Relaxed structures from a DFT study of these cases:
- (1,3-cyclohexadiene)(p-cymene)ruthenium adsorbed on a full inhibitor layer of acetic acid (bound by AcOH + OH* → C2H3O2* + H2O; 3.4 per nm²) on amorphous SiO2 with 4.1 OH per nm²
- the reaction O-H* + Ru(cymene)(chd) → O-Ru(chd)(cymene·H)* (Ru(cymene)(chd) = (1,3-cyclohexadiene)(p-cymene)ruthenium) at a full inhibitor layer of acetic acid (bound by AcOH + OH* → C2H3O2* + H2O; 3.4 per nm²) on amorphous SiO2 with 4.1 OH per nm²
- the reaction [C2H3O2]* + Ru(cymene)(chd) → [C2H3O2]Ru(cymene)* + chd (Ru(cymene)(chd) = (1,3-cyclohexadiene)(p-cymene)ruthenium) at a full inhibitor layer of acetic acid (bound by AcOH + OH* → C2H3O2* + H2O; 3.4 per nm²) on amorphous SiO2 with 4.1 OH per nm²
- the reaction O-H* + Ru(cymene)(chd) → O-Ru(cymene)(chd·H)* (Ru(cymene)(chd) = (1,3-cyclohexadiene)(p-cymene)ruthenium) at a full inhibitor layer of acetic acid (bound by AcOH + OH* → C2H3O2* + H2O; 3.4 per nm²) on amorphous SiO2 with 4.1 OH per nm²
- (1,3-cyclohexadiene)(p-cymene)ruthenium adsorbed on a full inhibitor layer of acetic acid (bound by AcOH + OH* → C2H3O2* + H2O; 3.4 per nm²), less one molecule per cell, on amorphous SiO2 with 4.1 OH per nm²
- the reaction O-H* + Ru(cymene)(chd) → O-Ru(cymene)(chd·H)* (Ru(cymene)(chd) = (1,3-cyclohexadiene)(p-cymene)ruthenium) at a full inhibitor layer of acetic acid (bound by AcOH + OH* → C2H3O2* + H2O; 3.4 per nm²), less one molecule per cell, on amorphous SiO2 with 4.1 OH per nm²
- the reaction O-H* + Ru(cymene)(chd) → O-Ru(chd)(cymene·H)* (Ru(cymene)(chd) = (1,3-cyclohexadiene)(p-cymene)ruthenium) at a full inhibitor layer of acetic acid (bound by AcOH + OH* → C2H3O2* + H2O; 3.4 per nm²), less one molecule per cell, on amorphous SiO2 with 4.1 OH per nm²
- the reaction [C2H3O2]* + Ru(cymene)(chd) → [C2H3O2]Ru(cymene)* + chd (Ru(cymene)(chd) = (1,3-cyclohexadiene)(p-cymene)ruthenium) at a full inhibitor layer of acetic acid (bound by AcOH + OH* → C2H3O2* + H2O; 3.4 per nm²), less one molecule per cell, on amorphous SiO2 with 4.1 OH per nm²

They can include metastable forms and reference structures, such as a clean host or a free molecule. Learned potentials proposed many of the starting structures, and made any amorphous part.

A slab (C8H20O64Si29), relaxed in r2SCAN+rVV10 with the first 34 atoms held:
121
Lattice="12.0481 0 0 -0.1842 12.0409 0 0 0 27.5" pbc="T T F"
H 6.495 8.504 6
H 1.397 2.37 6.221
H 5.891 4.253 6.189
H 11.44 11.547 6.235
O 0.269 11.591 6.618
O 0.771 2.226 6.933
O 8.161 3.645 7.092
H 10.633 4.226 7.212
Si 6.606 3.958 7.436
Si 6.571 8.685 7.449
Si 0.771 0.764 7.654
O 7.192 10.182 7.743
H 2.94 4.14 7.884
Si 9.444 3.98 8.027
O 5.941 2.668 8.148
O 7.549 7.546 8.092
O 5.076 8.57 8.086
O 2.237 0.405 8.21
O 6.488 5.182 8.481
O 9.145 0.083 8.704
O 11.695 0.874 8.784
O 9.067 5.368 8.81
O 3.884 10.753 8.875
O 9.703 2.679 8.951
Si 7.654 6.183 8.968
Si 7.948 10.878 9
Si 3.326 0.06 9.347
Si 10.2 1.178 9.301
Si 4.285 9.267 9.312
O 8.806 9.659 9.647
O 2.968 8.441 9.835
O 6.863 11.426 10.101
O 5.329 9.28 10.562
O 2.308 11.819 10.685
Si 2.999 4.298 9.326
O 3.001 5.892 9.47
O 4.472 1.164 9.662
Si 5.351 2.523 9.656
O 4.367 3.748 9.987
O 1.788 3.574 10.126
O 7.314 6.459 10.522
Si 2.843 7.024 10.582
O 6.537 2.663 10.761
O 10.339 1.101 10.905
Si 9.201 9.485 11.218
O 1.41 6.782 11.3
O 10.686 10.013 11.494
O 11.741 3.28 11.567
O 4.134 7.039 11.584
Si 1.312 3.312 11.656
O 9.008 7.974 11.742
Si 7.106 11.49 11.712
O 9.047 3.181 11.758
Si 10.46 2.367 11.924
Si 4.971 8.406 11.92
Si 7.599 2.474 11.961
Si 7.67 7.085 11.962
Si 2.006 0.291 12.133
O 7.896 0.893 12.051
O 8.195 10.384 12.094
O 1.97 1.921 12.207
O 0.324 11.813 12.352
O 6.408 7.961 12.522
O 1.762 4.569 12.602
Si 1.227 6.101 12.777
Si 11.42 10.608 12.804
O 5.881 11.268 12.752
O 3.999 9.256 12.889
O 7.973 5.936 13.047
O 2.752 11.618 13.255
O 10.736 1.817 13.407
O 7.047 2.867 13.444
O 11.762 6.064 13.385
O 0.224 9.353 13.358
O 1.968 7.228 13.699
O 10.381 11.255 13.886
Si 3.355 10.286 13.965
H 5.604 4.831 14.062
H 5.17 6.512 14.307
Si 1.152 8.479 14.359
Si 5.891 11.382 14.392
Si 10.25 0.707 14.473
Si 8.559 5.699 14.531
O 9.21 4.223 14.566
O 8.679 1.037 14.727
Si 7.337 1.925 14.745
O 6.109 0.887 14.812
C 5.217 5.538 14.798
Si 11.304 6.49 14.896
O 9.722 6.79 14.881
O 2.267 9.514 14.894
O 7.152 10.481 14.947
O 4.53 10.752 14.957
H 4.221 5.246 15.123
H 9.509 3.877 15.426
O 0.103 7.789 15.4
O 1.622 4.984 15.483
O 7.44 5.929 15.695
H 9.43 9.538 15.691
O 11.024 0.83 15.885
O 11.512 5.264 15.999
C 6.129 5.633 15.976
O 7.221 2.808 16.131
C 0.676 4.678 16.168
C 7.653 10.577 16.216
H 10.595 1.437 16.504
H 8.203 8.546 16.452
C 8.678 9.53 16.481
H 0.525 2.663 16.745
O 9.292 2.92 16.981
O 7.282 11.423 16.988
O 5.8 5.52 17.122
C 8.086 2.89 17.158
C 0.686 3.631 17.23
H 9.136 9.693 17.451
H 1.667 3.607 17.698
H 11.943 3.786 17.958
C 7.413 2.978 18.475
H 6.739 3.837 18.46
H 6.803 2.083 18.615
H 8.148 3.073 19.268

A slab (C24H42O64RuSi29), relaxed in r2SCAN+rVV10 with the first 34 atoms held:
160
Lattice="12.0481 0 0 -0.1842 12.0409 0 0 0 30" pbc="T T F"
H 6.495 8.504 6
H 1.397 2.37 6.221
H 5.891 4.253 6.189
H 11.44 11.547 6.235
O 0.269 11.591 6.618
O 0.771 2.226 6.933
O 8.161 3.645 7.092
H 10.633 4.226 7.212
Si 6.606 3.958 7.436
Si 6.571 8.685 7.449
Si 0.771 0.764 7.654
O 7.192 10.182 7.744
H 2.94 4.14 7.884
Si 9.444 3.98 8.027
O 5.941 2.668 8.148
O 7.549 7.546 8.092
O 5.076 8.57 8.086
O 2.237 0.405 8.21
O 6.488 5.182 8.481
O 9.145 0.083 8.704
O 11.695 0.874 8.784
O 9.067 5.368 8.81
O 3.884 10.753 8.875
O 9.703 2.679 8.951
Si 7.654 6.183 8.968
Si 7.948 10.878 9.001
Si 3.326 0.06 9.346
Si 10.2 1.178 9.301
Si 4.285 9.267 9.312
O 8.806 9.659 9.647
O 2.968 8.441 9.835
O 6.863 11.426 10.101
O 5.329 9.28 10.562
O 2.308 11.819 10.685
Si 3.008 4.299 9.334
O 2.968 5.892 9.505
O 4.469 1.169 9.662
Si 5.363 2.519 9.668
O 4.387 3.759 9.984
O 1.808 3.577 10.148
O 7.275 6.485 10.497
Si 2.826 7.035 10.606
O 6.527 2.627 10.81
O 10.343 1.09 10.9
Si 9.195 9.486 11.222
O 1.398 6.81 11.363
O 10.658 10.043 11.527
O 11.747 3.27 11.552
O 4.124 7.047 11.599
O 9.06 3.168 11.724
Si 1.311 3.306 11.669
O 9.021 7.958 11.715
Si 7.105 11.482 11.716
Si 10.468 2.35 11.929
Si 7.673 7.088 11.926
Si 4.983 8.404 11.925
Si 7.633 2.444 11.986
Si 1.989 0.295 12.12
O 7.933 0.861 12.08
O 8.151 10.337 12.101
O 1.995 1.928 12.215
O 0.296 11.862 12.326
O 6.418 7.947 12.523
O 1.736 4.57 12.639
Si 1.189 6.096 12.821
Si 11.414 10.652 12.824
O 5.875 11.287 12.76
O 7.961 5.876 12.942
O 4.039 9.234 12.934
O 2.735 11.558 13.187
O 0.305 9.394 13.266
O 10.732 1.824 13.403
O 7.184 2.821 13.506
O 11.764 6.008 13.525
H 5.42 5.891 13.652
O 1.932 7.183 13.794
Si 3.358 10.289 13.957
O 10.428 11.272 13.955
Si 1.138 8.517 14.332
H 5.468 4.301 14.38
Si 8.556 5.695 14.42
Si 5.901 11.377 14.399
O 9.335 4.297 14.533
Si 10.483 0.769 14.617
C 5.207 5.343 14.569
O 9.618 6.906 14.736
Si 7.507 1.901 14.826
H 2.268 3.371 14.802
H 4.152 5.429 14.816
O 6.287 0.847 14.865
H 1.564 1.044 14.857
Si 11.194 6.596 14.944
O 2.28 9.508 14.898
H 3.321 1.08 15.021
O 8.882 1.083 14.973
O 7.053 10.338 14.972
O 4.489 10.845 14.953
O 0.002 7.932 15.346
H 9.514 3.952 15.439
C 2.384 1.339 15.516
O 7.379 5.855 15.551
C 6.02 5.87 15.703
O 11.476 0.998 15.797
C 2.328 2.838 15.754
H 8.666 8.733 16.038
O 7.196 2.852 16.146
H 0.218 3.143 16.115
H 3.263 3.144 16.241
O 11.384 5.583 16.214
C 7.164 10.221 16.328
C 1.164 3.215 16.655
O 5.573 6.279 16.742
H 7.143 8.154 16.704
C 7.865 8.976 16.733
H 11.527 9.562 16.739
C 2.318 0.585 16.826
H 9.569 11.056 16.936
H 2.746 11.731 16.891
O 9.129 3.568 17.035
H 1.261 4.251 16.976
C 7.939 3.353 17.141
O 6.709 11.045 17.08
H 2.011 9.542 17.282
H 9.028 6.399 17.358
C 11.045 5.708 17.546
H 10.228 7.681 17.484
Ru 0.274 0.331 17.617
C 11.464 10.256 17.565
C 10.328 11.083 17.71
C 9.958 6.688 17.85
H 8.229 9.076 17.752
H 8.606 0.884 17.906
C 1.151 2.367 17.902
C 2.106 1.328 18.021
H 0.547 7.708 17.997
H 6.422 4.441 18.127
C 1.72 9.503 18.336
C 7.136 3.648 18.361
O 11.609 5.056 18.372
H 2.195 7.395 18.531
C 0.505 10.393 18.478
H 6.561 2.766 18.646
C 10.371 0.017 18.726
C 1.336 8.056 18.659
H 0.807 2.859 18.806
C 9.136 0.844 18.857
H 9.812 6.729 18.926
H 3.774 9.292 18.933
H 2.523 1.027 18.976
H 3.22 10.961 18.979
H 9.381 1.857 19.176
H 7.789 3.966 19.168
C 2.922 9.93 19.173
C 0.368 11.344 19.525
C 11.477 0.168 19.605
H 8.451 0.401 19.587
H 0.982 7.962 19.689
H 2.721 9.821 20.242
H 1.193 11.5 20.208
H 11.456 0.945 20.362

A slab (C8H20O64Si29), relaxed in r2SCAN+rVV10 with the first 34 atoms held:
121
Lattice="12.0481 0 0 -0.1842 12.0409 0 0 0 27.5" pbc="T T F"
H 6.495 8.504 6
H 1.397 2.37 6.221
H 5.891 4.253 6.189
H 11.44 11.547 6.235
O 0.269 11.591 6.618
O 0.771 2.226 6.933
O 8.161 3.645 7.092
H 10.633 4.226 7.212
Si 6.606 3.958 7.436
Si 6.571 8.685 7.449
Si 0.771 0.764 7.654
O 7.192 10.182 7.743
H 2.94 4.14 7.884
Si 9.444 3.98 8.027
O 5.941 2.668 8.148
O 7.549 7.546 8.092
O 5.076 8.57 8.086
O 2.237 0.405 8.21
O 6.488 5.182 8.481
O 9.145 0.083 8.704
O 11.695 0.874 8.784
O 9.067 5.368 8.81
O 3.884 10.753 8.875
O 9.703 2.679 8.951
Si 7.654 6.183 8.968
Si 7.948 10.878 9
Si 3.326 0.06 9.347
Si 10.2 1.178 9.301
Si 4.285 9.267 9.312
O 8.806 9.659 9.647
O 2.968 8.441 9.835
O 6.863 11.426 10.101
O 5.329 9.28 10.562
O 2.308 11.819 10.685
Si 2.998 4.299 9.33
O 3.006 5.894 9.469
O 4.471 1.164 9.661
Si 5.352 2.521 9.657
O 4.366 3.745 9.987
O 1.787 3.6 10.152
O 7.307 6.464 10.519
Si 2.854 7.025 10.58
O 6.529 2.658 10.773
O 10.331 1.09 10.903
Si 9.203 9.478 11.215
O 1.418 6.801 11.298
O 10.691 10 11.479
O 11.729 3.265 11.567
O 4.14 7.037 11.585
Si 1.296 3.312 11.673
O 9.007 7.966 11.741
Si 7.105 11.479 11.714
O 9.04 3.168 11.756
Si 10.45 2.351 11.928
Si 4.972 8.408 11.921
Si 7.595 2.461 11.97
Si 7.666 7.082 11.961
Si 2.003 0.292 12.133
O 7.892 0.881 12.055
O 8.199 10.378 12.093
O 1.971 1.925 12.213
O 0.316 11.822 12.329
O 6.408 7.965 12.523
O 1.705 4.575 12.643
Si 1.178 6.117 12.754
Si 11.438 10.595 12.781
O 5.883 11.249 12.757
O 3.984 9.248 12.884
O 7.952 5.921 13.035
O 11.703 6.138 13.324
O 0.286 9.348 13.29
O 2.737 11.609 13.258
O 10.729 1.789 13.404
O 7.06 2.839 13.463
O 1.936 7.161 13.76
O 10.405 11.218 13.881
H 5.595 4.723 14.014
Si 3.346 10.277 13.966
H 5.256 6.437 14.154
Si 1.14 8.473 14.353
Si 5.896 11.354 14.4
Si 10.27 0.67 14.473
O 9.248 4.205 14.506
Si 8.551 5.659 14.511
O 8.696 0.99 14.735
C 5.226 5.491 14.695
O 6.125 0.858 14.826
Si 7.36 1.886 14.757
Si 11.271 6.517 14.863
O 9.683 6.772 14.873
O 2.269 9.489 14.894
O 7.149 10.439 14.949
H 4.206 5.272 14.995
O 4.524 10.739 14.955
H 9.524 3.813 15.356
O 0.035 7.842 15.366
O 7.422 5.821 15.678
H 9.456 9.554 15.736
O 11.784 5.227 15.762
O 11.066 0.787 15.871
C 6.093 5.586 15.909
O 7.262 2.778 16.141
C 7.636 10.53 16.229
H 8.237 8.505 16.424
H 10.688 1.43 16.484
C 8.678 9.501 16.498
O 9.364 2.943 16.901
O 5.707 5.507 17.039
O 7.238 11.365 16.998
C 8.164 2.941 17.125
H 0.296 3.172 17.128
C 11.546 5.153 17.108
H 9.099 9.646 17.487
O 10.793 5.915 17.652
C 0.288 4.065 17.752
H 1.324 4.402 17.844
H 6.918 4.053 18.387
C 7.545 3.159 18.451
H 6.888 2.32 18.684
H 11.938 3.852 18.738
H 8.311 3.281 19.209

A slab (C24H42O64RuSi29), relaxed in r2SCAN+rVV10 with the first 34 atoms held:
160
Lattice="12.0481 0 0 -0.1842 12.0409 0 0 0 30" pbc="T T F"
H 6.495 8.504 6
H 1.397 2.37 6.221
H 5.891 4.253 6.189
H 11.44 11.547 6.235
O 0.269 11.591 6.618
O 0.771 2.226 6.933
O 8.161 3.645 7.092
H 10.633 4.226 7.212
Si 6.606 3.958 7.436
Si 6.571 8.685 7.449
Si 0.771 0.764 7.654
O 7.192 10.182 7.744
H 2.94 4.14 7.884
Si 9.444 3.98 8.027
O 5.941 2.668 8.148
O 7.549 7.546 8.092
O 5.076 8.57 8.086
O 2.237 0.405 8.21
O 6.488 5.182 8.481
O 9.145 0.083 8.704
O 11.695 0.874 8.784
O 9.067 5.368 8.81
O 3.884 10.753 8.875
O 9.703 2.679 8.951
Si 7.654 6.183 8.968
Si 7.948 10.878 9.001
Si 3.326 0.06 9.346
Si 10.2 1.178 9.301
Si 4.285 9.267 9.312
O 8.806 9.659 9.647
O 2.968 8.441 9.835
O 6.863 11.426 10.101
O 5.329 9.28 10.562
O 2.308 11.819 10.685
Si 3.004 4.306 9.334
O 2.982 5.901 9.493
O 4.47 1.167 9.664
Si 5.36 2.521 9.663
O 4.376 3.752 9.986
O 1.793 3.614 10.16
O 7.278 6.484 10.501
Si 2.828 7.033 10.604
O 6.541 2.643 10.784
O 10.344 1.09 10.905
Si 9.195 9.482 11.22
O 1.403 6.794 11.359
O 10.664 10.044 11.497
O 11.747 3.257 11.587
O 4.123 7.044 11.6
Si 1.31 3.323 11.681
O 9.007 7.96 11.726
Si 7.107 11.482 11.711
O 9.07 3.158 11.764
Si 7.658 7.086 11.938
Si 4.975 8.407 11.917
Si 10.474 2.328 11.963
Si 7.626 2.451 11.975
Si 2 0.313 12.118
O 7.919 0.868 12.07
O 8.163 10.349 12.098
O 2.011 1.944 12.204
O 0.305 11.884 12.323
O 6.405 7.959 12.527
O 1.725 4.571 12.673
O 5.869 11.275 12.742
Si 1.189 6.105 12.829
Si 11.421 10.659 12.79
O 3.994 9.262 12.873
O 7.925 5.877 12.965
O 0.344 9.413 13.196
O 2.745 11.636 13.238
O 10.754 1.796 13.442
O 7.122 2.835 13.473
O 11.76 6.045 13.526
O 1.942 7.199 13.787
Si 3.363 10.308 13.931
O 10.42 11.251 13.918
H 5.66 4.575 14.039
H 5.152 6.252 14.014
Si 1.145 8.544 14.293
Si 5.914 11.369 14.381
Si 8.521 5.739 14.455
Si 10.397 0.719 14.625
H 1.281 1.803 14.633
O 9.26 4.321 14.618
C 5.214 5.364 14.646
O 9.6 6.943 14.685
O 6.201 0.856 14.831
Si 7.431 1.901 14.783
O 8.788 1.056 14.873
Si 11.172 6.687 14.919
O 2.279 9.536 14.866
O 7.138 10.411 14.919
O 4.528 10.775 14.936
H 4.217 5.077 14.971
O -0.008 8.01 15.302
H 9.394 3.981 15.531
H 3.116 0.401 15.6
C 1.715 2.011 15.601
O 7.367 5.974 15.595
C 6.062 5.658 15.841
H 9.255 9.319 15.942
O 11.194 0.853 15.958
O 7.152 2.847 16.104
C 2.762 1.25 16.168
H 0.186 3.469 16.225
O 11.377 5.656 16.211
H 7.892 8.292 16.306
C 7.426 10.352 16.255
H 4.527 2.411 16.377
C 1.094 2.949 16.494
C 8.362 9.243 16.563
H 0.471 10.026 16.767
C 3.805 1.914 17.035
O 5.67 5.665 16.976
H 2.917 10.044 16.977
O 6.936 11.124 17.043
O 9.038 3.471 17.136
Ru 0.874 0.962 17.226
C 7.861 3.181 17.193
C 10.931 6.123 17.416
H 10.323 10.962 17.409
O 10.371 7.185 17.515
H 4.382 1.158 17.573
H 8.628 9.236 17.614
C 0.379 10.753 17.565
C 1.656 2.94 17.792
H 3.548 3.922 17.845
C 2.885 10.53 17.946
C 3.152 2.91 17.997
H 3.708 11.241 18.015
H 6.095 3.686 18.24
C 11.078 10.898 18.198
C 1.555 11.158 18.206
H 9.39 0.939 18.347
H 11.132 4.174 18.253
C 7.036 3.172 18.431
H 1.1 3.437 18.577
C 11.239 5.212 18.553
H 6.805 2.131 18.678
H 3.051 9.761 18.708
H 10.809 10.021 18.809
H 0.225 5.39 18.855
C 11.207 0.127 18.995
H 3.373 2.654 19.037
C 1.626 0.22 19.096
H 7.573 3.645 19.247
C 9.842 0.673 19.315
H 8.652 10.768 19.291
H 10.581 5.447 19.386
C 0.315 0.699 19.46
H 2.502 0.602 19.603
H 10.383 2.741 19.749
C 8.781 11.625 19.948
H 0.266 1.585 20.079
C 9.863 1.903 20.213
H 7.786 12.022 20.156
H 8.845 2.221 20.432
H 9.216 11.283 20.892
H 10.344 1.679 21.169

A slab (C24H42O64RuSi29), relaxed in r2SCAN+rVV10 with the first 34 atoms held:
160
Lattice="12.0481 0 0 -0.1842 12.0409 0 0 0 30" pbc="T T F"
H 6.495 8.504 6
H 1.397 2.37 6.221
H 5.891 4.253 6.189
H 11.44 11.547 6.235
O 0.269 11.591 6.618
O 0.771 2.226 6.933
O 8.161 3.645 7.092
H 10.633 4.226 7.212
Si 6.606 3.958 7.436
Si 6.571 8.685 7.449
Si 0.771 0.764 7.654
O 7.192 10.182 7.744
H 2.94 4.14 7.884
Si 9.444 3.98 8.027
O 5.941 2.668 8.148
O 7.549 7.546 8.092
O 5.076 8.57 8.086
O 2.237 0.405 8.21
O 6.488 5.182 8.481
O 9.145 0.083 8.704
O 11.695 0.874 8.784
O 9.067 5.368 8.81
O 3.884 10.753 8.875
O 9.703 2.679 8.951
Si 7.654 6.183 8.968
Si 7.948 10.878 9.001
Si 3.326 0.06 9.346
Si 10.2 1.178 9.301
Si 4.285 9.267 9.312
O 8.806 9.659 9.647
O 2.968 8.441 9.835
O 6.863 11.426 10.101
O 5.329 9.28 10.562
O 2.308 11.819 10.685
Si 3.005 4.306 9.334
O 2.983 5.9 9.491
O 4.47 1.167 9.664
Si 5.361 2.521 9.663
O 4.376 3.752 9.986
O 1.793 3.614 10.16
O 7.278 6.484 10.501
Si 2.829 7.032 10.603
O 6.541 2.642 10.784
O 10.343 1.089 10.905
Si 9.194 9.482 11.221
O 1.403 6.793 11.356
O 10.662 10.046 11.498
O 11.747 3.255 11.586
O 4.124 7.043 11.599
Si 1.309 3.322 11.681
O 9.007 7.959 11.726
Si 7.106 11.481 11.711
O 9.07 3.157 11.766
Si 7.658 7.085 11.939
Si 4.975 8.406 11.916
Si 10.474 2.327 11.963
Si 7.625 2.45 11.976
Si 2.001 0.313 12.118
O 7.917 0.867 12.072
O 8.162 10.348 12.099
O 2.011 1.943 12.206
O 0.305 11.884 12.323
O 6.405 7.959 12.527
O 1.724 4.571 12.673
O 5.868 11.272 12.741
Si 1.188 6.105 12.826
Si 11.42 10.66 12.79
O 3.993 9.259 12.873
O 7.925 5.875 12.964
O 0.343 9.413 13.194
O 2.745 11.634 13.238
O 10.756 1.796 13.443
O 7.118 2.835 13.473
O 11.757 6.047 13.519
O 1.94 7.198 13.785
Si 3.363 10.306 13.931
O 10.422 11.253 13.922
H 5.66 4.612 14.011
H 5.116 6.279 14.053
Si 1.142 8.543 14.291
Si 5.913 11.366 14.38
Si 8.517 5.739 14.456
Si 10.395 0.721 14.627
O 9.255 4.32 14.62
H 1.294 1.787 14.651
C 5.207 5.37 14.65
O 9.597 6.941 14.685
O 6.199 0.854 14.828
Si 7.429 1.899 14.782
O 8.786 1.056 14.87
Si 11.17 6.684 14.914
O 2.277 9.535 14.864
O 7.137 10.408 14.918
O 4.527 10.77 14.936
H 4.22 5.051 14.977
O -0.012 8.009 15.299
H 9.389 3.984 15.535
H 3.101 0.355 15.626
C 1.725 1.986 15.623
O 7.363 5.974 15.594
C 6.062 5.642 15.845
H 9.254 9.316 15.948
O 11.186 0.86 15.963
O 7.151 2.841 16.106
C 2.756 1.207 16.195
H 0.211 3.461 16.243
O 11.385 5.65 16.201
H 7.89 8.289 16.306
C 7.425 10.35 16.254
H 4.543 2.332 16.422
C 1.11 2.927 16.516
C 8.358 9.239 16.565
H 0.405 10.007 16.777
O 5.68 5.621 16.983
H 2.849 9.974 16.992
O 6.935 11.123 17.041
C 3.804 1.85 17.072
O 9.032 3.479 17.139
Ru 0.862 0.945 17.241
C 7.858 3.175 17.196
C 10.945 6.113 17.411
H 10.276 10.992 17.414
O 10.369 7.166 17.512
H 4.36 1.082 17.616
H 8.62 9.233 17.617
C 0.327 10.736 17.574
C 1.666 2.905 17.817
H 3.57 3.864 17.875
C 3.161 2.857 18.028
C 2.827 10.469 17.958
H 3.661 11.168 18.017
H 6.074 3.606 18.248
C 11.027 10.909 18.204
C 1.509 11.12 18.216
H 11.139 4.171 18.256
H 9.383 0.994 18.366
C 7.04 3.141 18.438
C 11.283 5.209 18.543
H 1.112 3.405 18.602
H 6.865 2.092 18.697
H 2.985 9.706 18.726
H 0.287 5.362 18.792
H 10.739 10.035 18.811
C 11.179 0.135 19.007
C 1.6 0.183 19.106
H 3.375 2.602 19.069
H 7.558 3.647 19.245
C 9.826 0.706 19.331
H 8.585 10.828 19.276
H 10.67 5.465 19.403
C 0.298 0.684 19.473
H 2.483 0.546 19.616
H 10.422 2.752 19.797
C 8.739 11.669 19.949
H 0.265 1.567 20.098
H 7.94 0.048 20.169
C 9.872 1.923 20.244
H 8.862 2.269 20.458
H 9.169 11.299 20.884
H 10.338 1.673 21.201

A slab (C8H20O64Si29), relaxed in r2SCAN+rVV10 with the first 34 atoms held:
121
Lattice="12.0481 0 0 -0.1842 12.0409 0 0 0 27.5" pbc="T T F"
H 6.495 8.504 6
H 1.397 2.37 6.221
H 5.891 4.253 6.189
H 11.44 11.547 6.235
O 0.269 11.591 6.618
O 0.771 2.226 6.933
O 8.161 3.645 7.092
H 10.633 4.226 7.212
Si 6.606 3.958 7.436
Si 6.571 8.685 7.449
Si 0.771 0.764 7.654
O 7.192 10.182 7.743
H 2.94 4.14 7.884
Si 9.444 3.98 8.027
O 5.941 2.668 8.148
O 7.549 7.546 8.092
O 5.076 8.57 8.086
O 2.237 0.405 8.21
O 6.488 5.182 8.481
O 9.145 0.083 8.704
O 11.695 0.874 8.784
O 9.067 5.368 8.81
O 3.884 10.753 8.875
O 9.703 2.679 8.951
Si 7.654 6.183 8.968
Si 7.948 10.878 9
Si 3.326 0.06 9.347
Si 10.2 1.178 9.301
Si 4.285 9.267 9.312
O 8.806 9.659 9.647
O 2.968 8.441 9.835
O 6.863 11.426 10.101
O 5.329 9.28 10.562
O 2.308 11.819 10.685
Si 3 4.298 9.326
O 3.007 5.893 9.467
O 4.472 1.163 9.663
Si 5.35 2.522 9.655
O 4.367 3.746 9.988
O 1.789 3.578 10.128
O 7.316 6.459 10.523
Si 2.846 7.022 10.58
O 6.54 2.662 10.755
O 10.338 1.102 10.906
Si 9.202 9.485 11.218
O 1.411 6.777 11.295
O 10.685 10.015 11.495
O 11.741 3.281 11.568
O 4.134 7.039 11.584
Si 1.313 3.313 11.658
O 9.008 7.975 11.744
Si 7.106 11.491 11.711
O 9.047 3.182 11.759
Si 10.46 2.369 11.925
Si 4.971 8.405 11.92
Si 7.598 2.475 11.958
Si 7.671 7.085 11.963
Si 2.006 0.291 12.133
O 7.894 0.894 12.052
O 8.196 10.386 12.094
O 1.969 1.921 12.208
O 0.324 11.813 12.355
O 6.408 7.96 12.522
O 1.763 4.568 12.607
Si 1.228 6.102 12.774
Si 11.415 10.611 12.808
O 5.882 11.264 12.751
O 3.999 9.255 12.889
O 7.974 5.937 13.049
O 2.753 11.618 13.254
O 10.736 1.821 13.409
O 7.038 2.872 13.436
O 11.763 6.064 13.382
O 0.214 9.356 13.368
O 1.966 7.234 13.691
O 10.374 11.261 13.885
Si 3.354 10.285 13.965
H 5.594 4.814 14.089
H 5.182 6.504 14.305
Si 1.149 8.48 14.36
Si 5.889 11.383 14.391
Si 10.242 0.713 14.473
Si 8.556 5.702 14.535
O 9.194 4.22 14.582
O 8.672 1.048 14.725
Si 7.326 1.932 14.739
O 6.102 0.889 14.805
C 5.216 5.538 14.813
Si 11.308 6.486 14.895
O 9.727 6.786 14.882
O 2.266 9.515 14.893
O 7.151 10.488 14.954
O 4.53 10.749 14.957
H 4.218 5.263 15.144
H 9.488 3.881 15.446
O 0.107 7.783 15.403
O 1.636 5.002 15.486
O 7.439 5.95 15.697
H 9.433 9.551 15.71
O 11.011 0.833 15.889
O 11.518 5.25 15.988
C 6.133 5.639 15.987
O 7.201 2.815 16.122
C 0.686 4.669 16.152
C 7.651 10.588 16.223
H 10.579 1.437 16.508
H 8.199 8.554 16.451
C 8.673 9.537 16.492
H 0.545 2.637 16.659
O 9.256 2.908 17.012
O 7.283 11.439 16.991
O 5.813 5.517 17.135
C 8.048 2.867 17.168
C 0.694 3.588 17.178
H 9.121 9.694 17.468
H 1.669 3.555 17.658
H 11.941 3.714 17.902
C 7.348 2.908 18.473
H 6.681 3.773 18.476
H 6.728 2.014 18.564
H 8.063 2.966 19.287
